Relaxed point defects in LaHf3N5 (Cmcm)

Each is one defect in a periodic cell, named by the atoms that it adds and removes. Nearby atoms may have rearranged, and its site needn't be the most stable one. Unless it was free, the lattice is the bulk crystal's, which may come from another functional.

N in place of one Hf atom (Hf29La10N51, charge -1), loosely relaxed in r2SCAN:
90
Lattice="-8.0701 -5.3581 0 8.0701 -5.3581 0 0 0 13.7055" pbc="T T T"
Hf -0.001 -10.578 0.092
N -1.74 -9.376 0.641
N 1.745 -9.372 0.635
N -3.215 -3.891 0.643
N 3.223 -3.892 0.648
N 0.003 -3.931 0.661
Hf -3.114 -7.835 1.486
Hf 3.119 -7.834 1.489
Hf -1.653 -2.524 1.466
Hf 1.654 -2.522 1.465
N -4.859 -6.487 1.84
N 4.863 -6.487 1.843
N 0.001 -1.086 1.84
N -1.801 -6.288 1.856
N 1.806 -6.286 1.859
N 0.005 -8.045 2.241
La 0.001 -5.255 3.234
N -0.001 -8.367 3.335
La -6.404 -5.237 3.356
La 6.406 -5.235 3.358
La -3.225 -5.077 3.388
La 3.227 -5.076 3.392
N -4.962 -3.315 3.414
N -1.609 -3.294 3.403
N 1.61 -3.292 3.4
N 4.965 -3.312 3.412
N -4.845 -6.508 5.001
N -1.577 -6.511 5.037
N 1.58 -6.512 5.039
N 4.851 -6.509 5.003
N 0.002 -1.128 5.001
Hf -3.2 -7.877 5.296
Hf 3.201 -7.874 5.296
Hf -1.602 -2.522 5.293
Hf 1.605 -2.522 5.292
Hf -0.001 -7.737 5.646
N 1.604 -9.299 6.149
N -3.219 -3.955 6.132
N 3.226 -3.955 6.135
N -1.597 -9.297 6.15
N 0.004 -3.922 6.182
Hf -4.852 -5.383 6.843
Hf 4.856 -5.383 6.845
Hf -1.657 -5.305 6.848
Hf 0.002 -0.005 6.847
Hf 1.66 -5.306 6.85
N -3.239 -6.775 7.532
N 0.001 -6.803 7.517
N 3.242 -6.773 7.537
N -1.615 -1.415 7.539
N 1.617 -1.416 7.535
Hf -1.636 -8.229 8.427
Hf 1.638 -8.232 8.424
Hf 0.005 -2.858 8.38
Hf -3.226 -2.844 8.389
Hf 3.232 -2.838 8.39
N -0.001 -9.588 8.681
N -4.841 -4.225 8.656
N -1.613 -4.226 8.665
N 1.622 -4.227 8.669
N 4.843 -4.226 8.66
N -4.834 -7.409 10.269
N -1.619 -7.426 10.286
N 1.627 -7.427 10.282
N 4.844 -7.408 10.266
La -6.453 -5.616 10.313
La -3.223 -5.607 10.274
La 0.001 -5.6 10.329
La 3.226 -5.61 10.288
La 6.457 -5.616 10.323
N 0.004 -2.052 10.276
N -4.821 -4.257 11.846
N 4.825 -4.256 11.849
N -1.618 -4.22 11.843
N 1.617 -4.22 11.845
N 0.004 -9.578 11.913
Hf -1.6 -8.217 12.222
Hf 1.609 -8.215 12.22
Hf -3.215 -2.887 12.201
Hf 3.22 -2.891 12.202
Hf 0.001 -2.826 12.208
N 0.002 -6.689 12.844
N -3.173 -6.814 13.006
N 3.176 -6.817 13.013
N -1.627 -1.446 13.006
N 1.631 -1.446 13.003
Hf -4.829 -5.354 13.703
Hf -1.58 -5.392 13.683
Hf 1.579 -5.395 13.682
Hf 4.826 -5.353 13.704

N in place of one Hf atom (Hf29La10N51, charge -3), loosely relaxed in r2SCAN:
90
Lattice="-8.0701 -5.3581 0 8.0701 -5.3581 0 0 0 13.7055" pbc="T T T"
Hf 5.014 -5.385 0.002
Hf -5.004 -5.249 0.063
N -1.742 -9.136 0.723
N 1.735 -9.053 0.739
N -3.299 -3.961 0.696
N 0.012 -3.868 0.657
N 3.212 -3.886 0.66
Hf -0.005 -7.943 1.412
Hf -3.249 -7.844 1.484
Hf 3.215 -7.786 1.519
Hf -1.587 -2.463 1.482
Hf 1.558 -2.522 1.633
N -4.946 -6.449 1.818
N -1.642 -6.425 1.84
N 1.615 -6.403 1.856
N 4.902 -6.417 1.856
N 0.002 -1.236 1.982
N -0.01 -8.619 3.402
La -0.023 -5.19 3.372
La -6.476 -5.071 3.399
La -3.254 -5.092 3.381
La 3.235 -5.116 3.433
La 6.457 -5.081 3.371
N -4.842 -3.262 3.446
N -1.635 -3.331 3.428
N 4.81 -3.271 3.431
N 1.602 -3.355 3.48
N -4.863 -6.49 5.035
N -1.625 -6.49 5.039
N 1.604 -6.488 5.045
N 4.837 -6.49 5.042
N -0.009 -1.14 5.035
Hf -0.012 -7.861 5.321
Hf 3.218 -7.857 5.335
Hf -3.24 -7.849 5.32
Hf -1.624 -2.51 5.292
Hf 1.596 -2.494 5.341
N -1.62 -9.295 6.148
N 1.6 -9.296 6.143
N -3.24 -3.935 6.17
N -0.013 -3.93 6.186
N 3.222 -3.932 6.176
Hf -4.855 -5.35 6.854
Hf 4.84 -5.35 6.861
Hf -1.622 -5.346 6.86
Hf 1.599 -5.344 6.86
Hf 8.051 -5.346 6.85
N -3.243 -6.762 7.549
N -0.012 -6.762 7.537
N 3.218 -6.761 7.548
N -1.623 -1.399 7.563
N 1.597 -1.406 7.552
Hf -1.62 -8.186 8.411
Hf 1.601 -8.176 8.397
Hf -3.239 -2.852 8.39
Hf 3.222 -2.853 8.395
Hf -0.013 -2.84 8.41
N -0.007 -9.558 8.656
N -4.864 -4.211 8.67
N -1.624 -4.207 8.683
N 1.601 -4.203 8.68
N 4.836 -4.205 8.677
N -4.834 -7.418 10.287
N -1.622 -7.385 10.276
N 1.608 -7.389 10.269
N 4.817 -7.44 10.276
La -6.476 -5.55 10.266
La -3.233 -5.611 10.335
La 3.219 -5.621 10.314
La 6.451 -5.6 10.311
N -0.003 -2.046 10.321
La -0.002 -5.545 10.36
N 0.008 -9.505 11.716
N 1.635 -4.304 11.844
N -4.937 -4.291 11.878
N 4.905 -4.282 11.857
N -1.625 -4.243 11.88
Hf -1.552 -8.261 12.222
Hf 1.553 -8.243 12.222
Hf -3.274 -2.871 12.204
Hf 3.323 -2.919 12.18
Hf -0.062 -2.767 12.286
N 1.831 -1.601 12.863
N -3.189 -6.798 13.012
N -0.012 -6.806 13.039
N 3.227 -6.763 13.031
N -1.84 -1.6 13.029
N 0.856 -0.859 13.283
Hf -1.698 -5.391 13.696
Hf 1.678 -5.324 13.695

N in place of one Hf atom (Hf29La10N51, charge -2, atomic moments summing to 0.7 μB), loosely relaxed in r2SCAN:
90
Lattice="-8.0701 -5.3581 0 8.0701 -5.3581 0 0 0 13.7055" pbc="T T T"
Hf -1.637 -5.41 -0.001
Hf 5.031 -5.376 0.005
Hf -4.847 -5.176 0.11
N -1.737 -9.145 0.718
N 1.767 -9.091 0.735
N -3.252 -3.95 0.705
N -0.003 -3.881 0.651
N 3.21 -3.883 0.658
Hf -0.014 -7.956 1.416
Hf -3.247 -7.841 1.495
Hf 3.208 -7.759 1.544
Hf -1.581 -2.471 1.489
Hf 1.564 -2.522 1.645
N -4.936 -6.444 1.822
N -1.625 -6.44 1.839
N 1.617 -6.41 1.846
N 4.905 -6.417 1.848
N 0.012 -1.235 1.972
N -0.011 -8.62 3.398
La -0.019 -5.185 3.384
La -6.469 -5.068 3.396
La -3.242 -5.086 3.417
La 6.462 -5.087 3.374
N -4.838 -3.262 3.449
N -1.628 -3.327 3.428
N 4.815 -3.273 3.435
La 3.241 -5.099 3.453
N 1.603 -3.358 3.482
N -4.862 -6.488 5.035
N -1.623 -6.49 5.038
N 1.602 -6.487 5.042
N 4.84 -6.486 5.04
N -0.009 -1.137 5.03
Hf -0.01 -7.859 5.324
Hf 3.221 -7.852 5.341
Hf -3.242 -7.848 5.329
Hf -1.621 -2.507 5.299
Hf 1.594 -2.489 5.345
N -1.621 -9.294 6.155
N 1.6 -9.293 6.152
N -3.238 -3.935 6.172
N -0.012 -3.929 6.188
N 3.22 -3.934 6.174
Hf 8.05 -5.346 6.846
Hf -4.853 -5.354 6.854
Hf 4.836 -5.354 6.861
Hf -1.621 -5.348 6.859
Hf 1.597 -5.342 6.856
N -0.013 -6.763 7.547
N 3.217 -6.765 7.547
N -3.244 -6.767 7.55
N -1.625 -1.404 7.561
N 1.599 -1.41 7.553
Hf -1.625 -8.196 8.397
Hf 1.6 -8.185 8.383
Hf -3.241 -2.862 8.378
Hf 3.218 -2.857 8.396
Hf -0.015 -2.846 8.399
N -0.009 -9.567 8.658
N -4.864 -4.218 8.673
N -1.626 -4.215 8.686
N 1.599 -4.212 8.684
N 4.833 -4.214 8.682
La -6.484 -5.554 10.248
N -4.853 -7.411 10.292
N -1.623 -7.388 10.269
N 1.612 -7.401 10.266
N 4.809 -7.425 10.267
La -3.246 -5.62 10.328
La -0.003 -5.606 10.3
La 3.21 -5.622 10.297
La 6.45 -5.606 10.3
N -0.013 -2.044 10.309
N 0.004 -9.498 11.712
N -4.926 -4.292 11.887
N -1.633 -4.265 11.855
N 4.875 -4.252 11.859
N 1.617 -4.238 11.866
Hf -1.54 -8.261 12.205
Hf 1.558 -8.255 12.218
Hf -0.145 -2.88 12.221
Hf 3.331 -2.911 12.189
Hf -3.298 -2.843 12.18
N 1.748 -1.498 12.948
N -3.223 -6.777 13.028
N -0.024 -6.812 13.03
N 3.228 -6.76 13.016
N -1.818 -1.604 13.007
N 0.77 -0.855 13.306
Hf 1.697 -5.315 13.695

La in place of one N atom (Hf30La11N49, charge +4), loosely relaxed in r2SCAN:
90
Lattice="-8.0701 -5.3581 0 8.0701 -5.3581 0 0 0 13.7055" pbc="T T T"
Hf 0.001 -10.572 0.049
Hf -1.668 -5.3 0.1
Hf 1.669 -5.298 0.1
N -1.603 -9.235 0.659
N 1.604 -9.233 0.656
N -3.259 -3.901 0.714
N 0.001 -3.858 0.717
N 3.26 -3.902 0.717
Hf -3.236 -7.842 1.506
Hf 0 -7.796 1.506
Hf 3.235 -7.845 1.507
Hf -1.615 -2.451 1.546
Hf 1.612 -2.448 1.547
N -4.841 -6.456 1.805
N -1.613 -6.47 1.847
N 1.615 -6.469 1.846
N 4.84 -6.456 1.805
N -0.002 -1.078 1.82
N -0.002 -8.681 3.396
La -6.453 -5.1 3.394
La -3.243 -5.114 3.37
La 0 -5.103 3.419
La 3.245 -5.114 3.376
La 6.453 -5.098 3.395
N -4.851 -3.306 3.394
N -1.617 -3.306 3.4
N 1.613 -3.306 3.399
N 4.847 -3.305 3.392
N -4.855 -6.542 4.992
N -1.592 -6.535 5.003
N 1.59 -6.537 5.004
N 4.853 -6.542 4.993
N 0.001 -1.138 5.019
Hf -0.002 -7.912 5.245
Hf -3.222 -7.91 5.282
Hf 3.221 -7.908 5.281
Hf -1.594 -2.489 5.25
Hf 1.595 -2.492 5.252
N -3.231 -3.995 6.075
N 0.001 -4.005 6.111
N 3.234 -3.996 6.078
N -1.669 -9.351 6.167
N 1.672 -9.354 6.163
Hf -1.778 -5.254 6.632
Hf 1.775 -5.254 6.631
Hf -4.865 -5.499 6.788
Hf 4.859 -5.497 6.788
Hf -0.002 -0.036 6.855
N -3.256 -6.899 7.482
N 3.26 -6.899 7.491
N -1.608 -1.49 7.563
N 1.61 -1.492 7.559
Hf -1.89 -8.481 8.256
Hf 1.888 -8.482 8.253
Hf -3.133 -2.859 8.397
Hf 0 -2.916 8.382
Hf 3.131 -2.862 8.402
N -0.001 -9.502 8.595
N -1.542 -4.404 8.644
N 1.545 -4.4 8.644
La -0.003 -6.51 8.687
N -4.732 -4.353 8.667
N 4.731 -4.354 8.671
N -1.549 -7.358 10.165
N 1.548 -7.358 10.164
N -4.846 -7.435 10.261
N 4.848 -7.439 10.259
La -6.478 -5.653 10.338
La 6.478 -5.656 10.34
La -3.209 -5.613 10.276
La 3.21 -5.618 10.278
N 0.002 -2.174 10.333
La 0.001 -5.14 10.958
N 0 -9.527 11.859
N -4.881 -4.184 11.856
N 4.879 -4.184 11.856
N -1.688 -4.127 12.024
N 1.685 -4.125 12.026
Hf -1.594 -8.17 12.148
Hf 1.597 -8.169 12.148
Hf -3.29 -2.832 12.211
Hf 3.292 -2.833 12.209
Hf 0.002 -2.629 12.402
N -3.225 -6.734 13.004
N -0.004 -6.696 13.022
N 3.221 -6.733 13.004
N -1.609 -1.34 13
N 1.606 -1.339 12.999
Hf -4.858 -5.325 13.695
Hf 4.858 -5.325 13.695

La in place of one N atom (Hf30La11N49, charge +6), loosely relaxed in r2SCAN:
90
Lattice="-8.0701 -5.3581 0 8.0701 -5.3581 0 0 0 13.7055" pbc="T T T"
N -1.583 -9.264 0.671
N 1.605 -9.268 0.654
N -3.219 -3.971 0.706
N -0.008 -3.93 0.695
N 3.226 -3.936 0.72
Hf 0.083 -7.723 0.886
Hf -3.318 -7.836 1.362
Hf -1.633 -2.569 1.428
Hf 3.177 -7.875 1.546
Hf 1.569 -2.493 1.477
N -1.55 -6.563 1.809
N -4.867 -6.481 1.838
N 1.535 -6.532 1.788
N 4.817 -6.526 1.817
N -0.021 -1.133 1.821
N -3.076 -8.616 3.425
La -0.939 -8.066 3.425
La 6.335 -5.631 3.425
La -6.437 -5.284 3.426
La -3.223 -5.077 3.425
La 0.038 -4.973 3.424
La 3.244 -5.014 3.423
N -4.953 -3.372 3.425
N -1.638 -3.204 3.425
N 1.615 -3.247 3.426
N -1.549 -6.564 5.042
N -4.867 -6.482 5.013
N 4.817 -6.526 5.034
N -0.022 -1.133 5.031
N 1.536 -6.533 5.062
Hf 3.177 -7.875 5.305
Hf -1.633 -2.569 5.423
Hf 1.569 -2.492 5.375
Hf -3.318 -7.836 5.49
Hf 0.084 -7.723 5.965
N -3.219 -3.972 6.145
N 3.226 -3.936 6.13
N -1.583 -9.265 6.18
N 1.605 -9.268 6.197
N -0.008 -3.93 6.156
Hf -4.881 -5.355 6.866
Hf 4.856 -5.395 6.875
Hf 8.049 -5.37 6.878
Hf -1.683 -5.299 6.908
Hf 1.697 -5.287 6.89
N -3.254 -6.791 7.493
N -1.624 -1.426 7.544
N 1.6 -1.423 7.539
N 3.25 -6.765 7.55
N 0.022 -6.737 7.665
Hf 0.001 -2.861 8.381
Hf -3.235 -2.841 8.389
Hf 3.217 -2.837 8.408
Hf -1.655 -8.255 8.473
Hf 1.68 -8.236 8.485
N 0 -9.57 8.69
N -4.835 -4.235 8.677
N -1.62 -4.231 8.67
N 1.623 -4.213 8.672
N 4.833 -4.226 8.671
N -4.832 -7.401 10.278
N -1.637 -7.354 10.278
N 4.841 -7.434 10.278
N 1.641 -7.347 10.278
La 6.462 -5.663 10.279
La -6.482 -5.649 10.28
La -3.243 -5.558 10.28
La 0.005 -5.578 10.279
La 3.253 -5.571 10.278
N -0.001 -2.088 10.278
N -0.001 -9.57 11.867
N -4.835 -4.234 11.879
N -1.62 -4.23 11.887
N 1.623 -4.213 11.885
N 4.832 -4.226 11.886
Hf -1.656 -8.255 12.083
Hf 1.679 -8.237 12.071
Hf 3.217 -2.837 12.148
Hf 0.001 -2.86 12.176
Hf -3.235 -2.841 12.168
N 0.022 -6.736 12.892
N 3.25 -6.765 13.007
N -1.624 -1.426 13.014
N 1.6 -1.423 13.019
N -3.254 -6.791 13.065
Hf -1.683 -5.298 13.648
Hf -4.881 -5.355 13.69
Hf 4.855 -5.395 13.682
Hf 8.049 -5.37 13.679
Hf 1.697 -5.287 13.667

La in place of one N atom (Hf30La11N49, charge +5, atomic moments summing to 0.6 μB), loosely relaxed in r2SCAN:
90
Lattice="-8.0701 -5.3581 0 8.0701 -5.3581 0 0 0 13.7055" pbc="T T T"
N 1.604 -9.266 0.648
N -1.583 -9.265 0.674
N -3.225 -3.968 0.706
N -0.01 -3.933 0.692
N 3.227 -3.936 0.712
Hf 0.085 -7.718 0.902
Hf -3.327 -7.836 1.359
Hf -1.627 -2.566 1.44
Hf 3.191 -7.876 1.542
Hf 1.567 -2.496 1.488
N -1.557 -6.558 1.808
N -4.869 -6.482 1.831
N 1.544 -6.526 1.788
N 4.818 -6.522 1.814
N -0.024 -1.137 1.815
N -3.102 -8.61 3.425
La -0.968 -8.106 3.425
La 6.349 -5.61 3.426
La -6.421 -5.267 3.426
La -3.224 -5.094 3.423
La 0.035 -4.998 3.424
La 3.241 -5.046 3.424
N -4.944 -3.354 3.425
N 1.615 -3.255 3.426
N -1.637 -3.218 3.425
N -1.555 -6.559 5.043
N -4.868 -6.483 5.021
N 4.817 -6.523 5.037
N -0.024 -1.138 5.036
N 1.545 -6.527 5.064
Hf 3.192 -7.877 5.31
Hf -1.628 -2.567 5.411
Hf 1.566 -2.495 5.364
Hf -3.327 -7.834 5.492
Hf 0.086 -7.718 5.95
N -3.225 -3.968 6.147
N 3.228 -3.937 6.138
N -1.583 -9.267 6.177
N 1.606 -9.267 6.204
N -0.01 -3.934 6.159
Hf -4.883 -5.351 6.865
Hf 4.857 -5.39 6.87
Hf 8.05 -5.365 6.872
Hf -1.682 -5.292 6.899
Hf 1.694 -5.282 6.887
N -3.252 -6.795 7.497
N -1.623 -1.429 7.549
N 1.6 -1.425 7.547
N 3.251 -6.769 7.559
N 0.025 -6.743 7.658
Hf -0.001 -2.855 8.377
Hf -3.234 -2.836 8.386
Hf 3.215 -2.834 8.406
Hf -1.654 -8.252 8.468
Hf 1.679 -8.232 8.479
N -0.002 -9.573 8.692
N -4.835 -4.236 8.681
N -1.62 -4.235 8.671
N 1.622 -4.215 8.675
N 4.835 -4.226 8.673
N -4.832 -7.399 10.278
N -1.634 -7.355 10.278
N 4.843 -7.434 10.279
N 1.639 -7.348 10.279
La 6.464 -5.659 10.278
La -6.483 -5.646 10.28
La -3.241 -5.554 10.28
La 0.005 -5.572 10.279
La 3.255 -5.572 10.278
N -0.002 -2.09 10.278
N -0.003 -9.573 11.865
N -4.835 -4.235 11.876
N -1.619 -4.234 11.886
N 1.622 -4.215 11.881
N 4.835 -4.226 11.883
Hf -1.655 -8.251 12.088
Hf 1.678 -8.233 12.077
Hf 3.216 -2.833 12.149
Hf 0 -2.854 12.179
Hf -3.234 -2.836 12.171
N 0.026 -6.742 12.899
N 3.251 -6.769 12.998
N -1.623 -1.429 13.008
N 1.6 -1.425 13.01
N -3.254 -6.795 13.06
Hf -4.882 -5.352 13.691
Hf 4.856 -5.39 13.686
Hf 8.05 -5.365 13.684
Hf -1.681 -5.292 13.657
Hf 1.694 -5.282 13.669

La in place of one Hf atom (Hf29La11N50, charge -1), loosely relaxed in r2SCAN:
90
Lattice="-8.0701 -5.3581 0 8.0701 -5.3581 0 0 0 13.7055" pbc="T T T"
N -1.695 -9.329 0.598
N 1.701 -9.33 0.596
N -3.228 -3.884 0.634
N 3.229 -3.885 0.636
N 0 -3.911 0.663
Hf -3.278 -7.833 1.482
Hf 3.279 -7.83 1.482
Hf -1.603 -2.492 1.488
Hf 1.604 -2.495 1.488
La 0.003 -7.836 1.747
N -4.874 -6.486 1.794
N 4.876 -6.484 1.796
N -1.825 -6.314 1.819
N 1.827 -6.312 1.82
N 0.001 -1.119 1.816
La -3.241 -5.092 3.398
La 3.246 -5.094 3.397
N -4.875 -3.272 3.401
N -1.614 -3.266 3.425
N 1.612 -3.266 3.425
N 4.871 -3.27 3.402
La -6.425 -5.191 3.47
La 6.427 -5.188 3.471
La 0.001 -5.014 3.464
N 0 -8.965 3.738
N -4.833 -6.512 5.05
N -1.593 -6.509 5.026
N 1.596 -6.509 5.025
N 4.835 -6.513 5.051
N 0 -1.173 5.064
Hf -3.215 -7.863 5.313
Hf 3.216 -7.864 5.313
Hf 0.001 -7.898 5.417
Hf -1.62 -2.523 5.361
Hf 1.62 -2.52 5.361
N 0.002 -3.964 6.147
N -1.643 -9.307 6.231
N 1.648 -9.306 6.23
N -3.225 -3.954 6.165
N 3.228 -3.952 6.167
Hf -4.837 -5.353 6.864
Hf -1.62 -5.378 6.858
Hf 1.622 -5.378 6.858
Hf 4.839 -5.353 6.864
Hf 0.001 -0.024 6.871
N -1.612 -1.432 7.544
N 1.613 -1.431 7.543
N -3.22 -6.784 7.55
N -0.001 -6.788 7.567
N 3.219 -6.785 7.551
Hf -1.621 -8.227 8.382
Hf 1.623 -8.228 8.38
Hf -3.223 -2.857 8.38
Hf 0.003 -2.865 8.392
Hf 3.227 -2.855 8.381
N -0.001 -9.594 8.687
N -4.824 -4.232 8.691
N -1.607 -4.229 8.671
N 1.61 -4.229 8.671
N 4.825 -4.231 8.691
N -4.844 -7.4 10.262
N -1.614 -7.429 10.277
N 1.621 -7.429 10.275
N 4.85 -7.399 10.26
La -6.453 -5.601 10.28
La -3.218 -5.62 10.273
La 0.002 -5.636 10.291
La 3.218 -5.619 10.278
La 6.455 -5.599 10.285
N 0.003 -2.045 10.267
N -4.826 -4.223 11.839
N -1.617 -4.203 11.843
N 1.616 -4.203 11.844
N 4.828 -4.224 11.84
N 0.004 -9.575 11.872
Hf -1.613 -8.215 12.197
Hf 1.622 -8.211 12.197
Hf -3.224 -2.854 12.166
Hf 0.003 -2.853 12.167
Hf 3.231 -2.857 12.168
N -3.222 -6.775 12.969
N 3.22 -6.772 12.972
N -0.002 -6.71 12.954
N -1.607 -1.413 12.99
N 1.604 -1.414 12.988
Hf 0.005 -10.702 13.686
Hf -4.849 -5.338 13.672
Hf -1.624 -5.34 13.676
Hf 1.632 -5.344 13.674
Hf 4.858 -5.335 13.674

Hf in place of one N atom (Hf31La10N49, charge +3, atomic moments summing to 1.5 μB), loosely relaxed in r2SCAN:
90
Lattice="-8.0701 -5.3581 0 8.0701 -5.3581 0 0 0 13.7055" pbc="T T T"
Hf 0.002 -10.563 0.035
Hf -1.684 -5.294 0.111
Hf 1.688 -5.293 0.116
N -1.602 -9.222 0.639
N 1.603 -9.222 0.641
N -3.262 -3.903 0.719
N 0 -3.856 0.725
N 3.264 -3.904 0.72
Hf -3.239 -7.854 1.513
Hf 3.238 -7.853 1.512
Hf -0.001 -7.8 1.516
Hf -1.612 -2.455 1.557
Hf 1.612 -2.455 1.558
N -4.844 -6.455 1.794
N -1.618 -6.47 1.848
N 1.617 -6.47 1.849
N 4.844 -6.455 1.794
N 0 -1.069 1.812
N -0.002 -8.672 3.408
La -6.456 -5.112 3.423
La -3.245 -5.12 3.392
La -0.001 -5.093 3.427
La 3.246 -5.119 3.389
La 6.455 -5.112 3.419
N -4.844 -3.309 3.398
N -1.623 -3.301 3.406
N 1.619 -3.301 3.408
N 4.84 -3.309 3.398
N -1.6 -6.553 5.004
N 1.6 -6.554 5.005
N -4.856 -6.516 4.993
N 4.853 -6.518 4.994
N -0.002 -1.136 5.013
Hf -3.247 -7.905 5.297
Hf 0.001 -7.918 5.278
Hf 3.245 -7.907 5.295
Hf -1.589 -2.513 5.289
Hf 1.586 -2.511 5.29
N -3.237 -3.983 6.118
N 0 -3.974 6.068
N 3.238 -3.982 6.114
N -1.636 -9.334 6.176
N 1.635 -9.336 6.177
Hf -1.73 -5.327 6.651
Hf 1.729 -5.326 6.653
Hf -4.846 -5.472 6.807
Hf 4.845 -5.471 6.806
Hf -0.002 -0.059 6.859
N -3.316 -6.898 7.486
N 3.313 -6.895 7.495
N -1.599 -1.517 7.552
N 1.6 -1.517 7.551
Hf -1.776 -8.424 8.26
Hf 1.771 -8.424 8.262
Hf -3.206 -2.863 8.348
Hf 3.199 -2.865 8.35
Hf -0.001 -2.945 8.387
N -0.001 -9.603 8.638
N -1.469 -4.5 8.664
N 1.481 -4.488 8.661
N -4.775 -4.316 8.671
N 4.771 -4.319 8.671
Hf -0.007 -6.239 8.813
N -1.457 -7.291 10.095
N 1.454 -7.287 10.097
N 4.834 -7.453 10.236
N -4.832 -7.447 10.236
La -3.195 -5.622 10.232
La 3.198 -5.626 10.224
La -6.466 -5.662 10.301
La 6.466 -5.664 10.297
N 0.002 -2.182 10.325
La 0.007 -5.17 11.029
N -0.001 -9.512 11.838
N -4.891 -4.169 11.84
N 4.889 -4.171 11.839
N -1.689 -4.114 12.037
N 1.687 -4.108 12.043
Hf -1.589 -8.159 12.112
Hf 1.59 -8.158 12.113
Hf -3.296 -2.824 12.184
Hf 3.3 -2.823 12.181
Hf 0.002 -2.612 12.386
N -3.224 -6.726 12.988
N -0.002 -6.707 13.021
N 3.22 -6.725 12.987
N -1.607 -1.327 12.985
N 1.603 -1.324 12.986
Hf -4.867 -5.324 13.68
Hf 4.869 -5.323 13.68

Hf in place of one N atom (Hf31La10N49, charge +5), loosely relaxed in r2SCAN:
90
Lattice="-8.0701 -5.3581 0 8.0701 -5.3581 0 0 0 13.7055" pbc="T T T"
N -1.599 -9.283 0.676
N 1.639 -9.278 0.658
N -3.209 -3.969 0.708
N -0.005 -3.945 0.7
N 3.217 -3.933 0.691
Hf 0.147 -7.801 1.075
Hf -3.391 -7.849 1.267
Hf 3.248 -7.853 1.517
Hf -1.617 -2.557 1.472
Hf 1.57 -2.477 1.527
N -4.869 -6.485 1.807
N 1.614 -6.508 1.785
N 4.852 -6.508 1.814
N -0.015 -1.138 1.813
N -1.576 -6.562 1.864
Hf -1.457 -7.795 3.424
La 6.435 -5.488 3.426
La -6.523 -5.057 3.428
La -3.296 -5.053 3.425
La 3.241 -5.095 3.424
La 0.059 -5.026 3.426
N -4.893 -3.301 3.425
N -1.626 -3.264 3.426
N 1.625 -3.291 3.425
N 4.874 -3.28 3.424
N -1.574 -6.563 4.986
N -4.868 -6.486 5.044
N 4.851 -6.508 5.036
N -0.015 -1.139 5.039
N 1.614 -6.508 5.065
Hf 3.248 -7.853 5.334
Hf 1.57 -2.477 5.324
Hf -1.617 -2.558 5.379
Hf -3.389 -7.849 5.585
Hf 0.148 -7.801 5.778
N -3.209 -3.968 6.143
N -0.004 -3.946 6.15
N -1.598 -9.284 6.174
N 1.64 -9.279 6.193
N 3.219 -3.933 6.16
Hf 4.878 -5.392 6.879
Hf -4.881 -5.345 6.866
Hf -1.636 -5.309 6.895
Hf 1.679 -5.317 6.876
Hf -0.018 -0.032 6.885
N -3.233 -6.798 7.491
N 0.018 -6.788 7.56
N 3.264 -6.778 7.558
N -1.61 -1.431 7.552
N 1.598 -1.428 7.556
Hf -1.62 -8.25 8.44
Hf -3.228 -2.852 8.386
Hf 0.011 -2.859 8.377
Hf 3.212 -2.856 8.423
Hf 1.664 -8.235 8.454
N 0.008 -9.581 8.689
N -1.61 -4.251 8.658
N -4.833 -4.234 8.683
N 1.629 -4.227 8.677
N 4.846 -4.226 8.68
N -4.824 -7.392 10.278
N -1.619 -7.368 10.278
N 1.63 -7.365 10.278
N 4.854 -7.448 10.278
La 6.466 -5.652 10.278
La -6.476 -5.642 10.281
La -3.233 -5.567 10.279
La 0.011 -5.574 10.282
La 3.263 -5.601 10.28
N 0.002 -2.099 10.278
N 0.008 -9.581 11.867
N -1.612 -4.25 11.899
N -4.834 -4.233 11.873
N 1.628 -4.226 11.88
N 4.846 -4.226 11.877
Hf -1.619 -8.249 12.116
Hf 1.663 -8.233 12.102
Hf 3.214 -2.857 12.133
Hf -3.23 -2.852 12.171
Hf 0.01 -2.86 12.179
N 0.018 -6.79 12.998
N 3.263 -6.777 12.998
N -1.61 -1.43 13.004
N 1.597 -1.425 12.998
N -3.234 -6.799 13.066
Hf 4.878 -5.393 13.676
Hf -4.881 -5.346 13.689
Hf -1.637 -5.309 13.661
Hf 1.679 -5.316 13.68
Hf -0.019 -0.031 13.673
